Relaxed structures: P63/mmc La(0001) on R3c LiTaO3(11-20)

10 cells of La(0001) on 3 of LiTaO3(11-20), with [11-20] along [2-201]; the film is strained by +1.4% and −1.3% in the plane and +0.1% along its normal. The learned potential PET-MAD placed the film on the substrate, for up to three pairs of terminations. DFT then relaxed up to 6 Å on each side of the interface, with the rest of the substrate held and the rest of the film rigid, and the same atoms of each slab alone.

The strained slab of P63/mmc La(0001) alone (La40), relaxed in r2SCAN+rVV10:
40
Lattice="0.6605 7.4462 0 -16.3608 0 0 0 0 22.4" pbc="T T F"
La -10.509 0.308 6.913
La -0.619 1.046 6.929
La -7.133 1.801 6.919
La -13.591 2.538 6.92
La -3.7 3.284 6.913
La -10.164 4.026 6.915
La -0.321 4.778 6.915
La -6.783 5.515 6.934
La -13.27 6.269 6.923
La -3.369 7.004 6.912
La -8.16 0 9.712
La -14.617 0.743 9.714
La -4.752 1.487 9.69
La -11.215 2.233 9.698
La -1.349 2.976 9.703
La -7.822 3.731 9.719
La -14.304 4.461 9.693
La -4.398 5.215 9.704
La -10.903 5.949 9.695
La -1.014 6.708 9.714
La -12.382 0.422 12.849
La -2.499 1.167 12.849
La -8.978 1.911 12.849
La -15.456 2.656 12.849
La -5.573 3.4 12.849
La -12.052 4.145 12.849
La -2.169 4.89 12.849
La -8.648 5.634 12.849
La -15.126 6.379 12.849
La -5.243 7.124 12.849
La -14.559 0.673 15.612
La -4.676 1.417 15.612
La -11.155 2.162 15.612
La -1.272 2.907 15.612
La -7.75 3.651 15.612
La -14.229 4.396 15.612
La -4.346 5.14 15.612
La -10.824 5.885 15.612
La -0.942 6.63 15.612
La -7.42 7.374 15.612

The interface (La40Li48O144Ta48), relaxed in r2SCAN+rVV10:
280
Lattice="0.6605 7.4462 0 -16.3608 0 0 0 0 44.8" pbc="T T F"
O -14.902 1.001 7.262
O -9.448 1.001 7.262
O -3.995 1.001 7.262
O -12.677 5.318 7.369
O -7.224 5.318 7.369
O -1.77 5.318 7.369
O -10.784 3.393 7.495
O -5.331 3.393 7.495
O 0.123 3.393 7.495
Li -13.732 3.689 7.968
Li -8.279 3.689 7.968
Li -2.825 3.689 7.968
Li -13.071 7.171 7.952
Li -7.617 7.171 7.952
Li -2.164 7.171 7.952
Ta -10.864 1.573 8.176
Ta -5.411 1.573 8.176
Ta 0.043 1.573 8.176
Ta -11.113 5.171 8.28
Ta -5.66 5.171 8.28
Ta -0.206 5.171 8.28
O -10.92 7.133 8.322
O -5.466 7.133 8.322
O -0.012 7.133 8.322
O -12.858 2.045 9.03
O -7.405 2.045 9.03
O -1.951 2.045 9.03
O -14.701 4.832 9.205
O -9.248 4.832 9.205
O -3.794 4.832 9.205
O -15.61 1.888 9.863
O -10.156 1.888 9.863
O -4.702 1.888 9.863
O -11.889 4.71 9.911
O -6.435 4.71 9.911
O -0.982 4.71 9.911
O -13.457 7.151 10.073
O -8.004 7.151 10.073
O -2.55 7.151 10.073
Ta -13.704 1.63 10.654
Ta -8.25 1.63 10.654
Ta -2.797 1.63 10.654
Ta -13.595 5.359 10.735
Ta -8.141 5.359 10.735
Ta -2.687 5.359 10.735
Li -15.928 3.647 10.819
Li -10.474 3.647 10.819
Li -5.02 3.647 10.819
Li -16.186 0.107 10.887
Li -10.732 0.107 10.887
Li -5.278 0.107 10.887
O -13.858 3.407 11.37
O -8.405 3.407 11.37
O -2.951 3.407 11.37
O -12.263 1.019 11.713
O -6.809 1.019 11.713
O -1.355 1.019 11.713
O -15.294 5.752 11.675
O -9.84 5.752 11.675
O -4.386 5.752 11.675
O -15.037 1.058 12.294
O -9.584 1.058 12.294
O -4.13 1.058 12.294
O -12.581 5.685 12.39
O -7.127 5.685 12.39
O -1.674 5.685 12.39
O -11.122 3.431 12.654
O -5.669 3.431 12.654
O -0.215 3.431 12.654
Li -13.601 0.021 13.307
Li -8.147 0.021 13.307
Li -2.694 0.021 13.307
Ta -11.104 1.629 13.307
Ta -5.65 1.629 13.307
Ta -0.197 1.629 13.307
Li -13.271 3.744 13.307
Li -7.817 3.744 13.307
Li -2.363 3.744 13.307
Ta -10.774 5.352 13.307
Ta -5.32 5.352 13.307
Ta 0.133 5.352 13.307
O -10.792 7.154 13.961
O -5.338 7.154 13.961
O 0.115 7.154 13.961
O -12.917 1.983 14.216
O -7.463 1.983 14.216
O -2.01 1.983 14.216
O -14.701 4.754 14.302
O -9.247 4.754 14.302
O -3.794 4.754 14.302
O -11.974 4.754 14.869
O -6.521 4.754 14.869
O -1.067 4.754 14.869
O -15.644 1.983 14.955
O -10.19 1.983 14.955
O -4.737 1.983 14.955
O -13.519 7.154 15.21
O -8.065 7.154 15.21
O -2.612 7.154 15.21
Li -16.328 0.021 15.864
Li -10.874 0.021 15.864
Li -5.42 0.021 15.864
Ta -13.831 1.629 15.864
Ta -8.377 1.629 15.864
Ta -2.924 1.629 15.864
Li -15.997 3.744 15.864
Li -10.544 3.744 15.864
Li -5.09 3.744 15.864
Ta -13.501 5.352 15.864
Ta -8.047 5.352 15.864
Ta -2.593 5.352 15.864
O -13.849 3.431 16.517
O -8.395 3.431 16.517
O -2.942 3.431 16.517
O -15.313 5.706 16.772
O -9.86 5.706 16.772
O -4.406 5.706 16.772
O -12.304 1.031 16.858
O -6.851 1.031 16.858
O -1.397 1.031 16.858
O -15.031 1.031 17.426
O -9.578 1.031 17.426
O -4.124 1.031 17.426
O -12.587 5.706 17.511
O -7.133 5.706 17.511
O -1.679 5.706 17.511
O -11.122 3.431 17.767
O -5.669 3.431 17.767
O -0.215 3.431 17.767
Li -13.601 0.021 18.42
Li -8.147 0.021 18.42
Li -2.694 0.021 18.42
Ta -11.104 1.629 18.42
Ta -5.65 1.629 18.42
Ta -0.197 1.629 18.42
Li -13.271 3.744 18.42
Li -7.817 3.744 18.42
Li -2.363 3.744 18.42
Ta -10.774 5.352 18.42
Ta -5.32 5.352 18.42
Ta 0.133 5.352 18.42
O -10.792 7.154 19.073
O -5.338 7.154 19.073
O 0.115 7.154 19.073
O -12.917 1.983 19.329
O -7.463 1.983 19.329
O -2.01 1.983 19.329
O -14.701 4.754 19.414
O -9.247 4.754 19.414
O -3.794 4.754 19.414
O -11.974 4.754 19.982
O -6.521 4.754 19.982
O -1.067 4.754 19.982
O -15.644 1.983 20.068
O -10.19 1.983 20.068
O -4.737 1.983 20.068
O -13.519 7.154 20.323
O -8.065 7.154 20.323
O -2.612 7.154 20.323
Li -16.328 0.021 20.976
Li -10.874 0.021 20.976
Li -5.42 0.021 20.976
Ta -13.831 1.629 20.976
Ta -8.377 1.629 20.976
Ta -2.924 1.629 20.976
Li -15.997 3.744 20.976
Li -10.544 3.744 20.976
Li -5.09 3.744 20.976
Ta -13.501 5.352 20.976
Ta -8.047 5.352 20.976
Ta -2.593 5.352 20.976
O -13.849 3.431 21.63
O -8.395 3.431 21.63
O -2.942 3.431 21.63
O -15.312 5.706 21.912
O -9.861 5.719 21.908
O -4.409 5.662 21.877
O -6.862 1.01 21.979
O -1.381 1.031 21.956
O -12.289 1.057 21.968
O -15.016 1.023 22.538
O -9.559 1.033 22.537
O -4.116 1.033 22.541
O -12.604 5.709 22.643
O -7.143 5.705 22.619
O -1.695 5.724 22.634
O -5.702 3.374 22.874
O -0.189 3.449 22.88
O -11.068 3.461 22.956
Li -8.054 0.098 23.439
Li -2.713 0.016 23.471
Ta -11.076 1.639 23.549
Ta -0.178 1.646 23.494
Li -13.258 3.802 23.522
Li -2.373 3.752 23.508
Ta -5.348 5.273 23.518
Ta 0.081 5.395 23.543
Li -13.554 0.107 23.559
Ta -5.667 1.584 23.571
Li -7.839 3.747 23.583
Ta -10.785 5.399 23.555
O -5.294 7.085 24.13
O -10.784 7.197 24.214
O 0.137 7.191 24.208
O -12.874 2.032 24.402
O -2.03 2.006 24.367
O -7.445 1.88 24.478
O -3.847 4.577 24.51
O -14.758 4.822 24.61
O -9.284 4.822 24.596
O -1.094 4.733 25.095
O -6.578 4.774 25.086
O -10.12 1.895 25.24
O -15.647 2.033 25.164
O -11.975 4.864 25.197
O -4.776 1.864 25.271
O -2.505 7.088 25.436
O -13.398 7.332 25.494
Li -10.512 3.773 25.847
Li -15.994 3.807 25.918
Ta -2.889 1.532 25.968
Li -5.124 3.786 25.981
Li -5.325 7.144 26.03
Li -16.234 0.304 26.052
Li -11.098 0.312 26.13
Ta -13.813 1.9 26.089
Ta -2.714 5.3 26.076
Ta -8.086 5.521 26.148
Ta -13.587 5.566 26.054
O -7.287 7.271 26.202
Ta -8.302 1.925 26.252
O -3.051 3.274 26.815
O -14.131 3.624 26.814
O -4.457 5.642 26.835
O -8.829 3.656 26.867
O -9.609 6.316 27.036
O -1.404 1.106 27.09
O -12.479 1.276 27.284
O -15.057 6.202 27.272
O -6.941 1.89 27.622
La -0.766 6.623 28.587
La -1.53 2.988 28.765
La -7.722 7.42 28.823
La -10.938 5.862 28.919
La -14.499 0.386 28.982
La -4.924 1.641 29.053
La -11.171 2.075 29.088
La -14.335 4.353 29.092
La -4.495 5.487 29.078
La -7.831 3.691 29.169
La -2.386 1.006 31.875
La -15.441 2.474 31.926
La -12.314 0.249 31.978
La -8.925 1.794 32.031
La -5.475 3.3 32.002
La -11.963 4.011 32.025
La -2.033 4.784 32.024
La -8.598 5.563 32.037
La -15.089 6.257 31.958
La -5.222 7.073 32.007
La -14.583 0.661 35.011
La -4.701 1.405 35.011
La -11.179 2.15 35.011
La -1.297 2.894 35.011
La -7.775 3.639 35.011
La -14.253 4.384 35.011
La -4.371 5.128 35.011
La -10.849 5.873 35.011
La -0.966 6.618 35.011
La -7.445 7.362 35.011
La -10.282 0.167 37.773
La -0.4 0.911 37.773
La -6.878 1.656 37.773
La -13.356 2.401 37.773
La -3.474 3.145 37.773
La -9.952 3.89 37.773
La -0.069 4.634 37.773
La -6.548 5.379 37.773
La -13.026 6.124 37.773
La -3.143 6.868 37.773
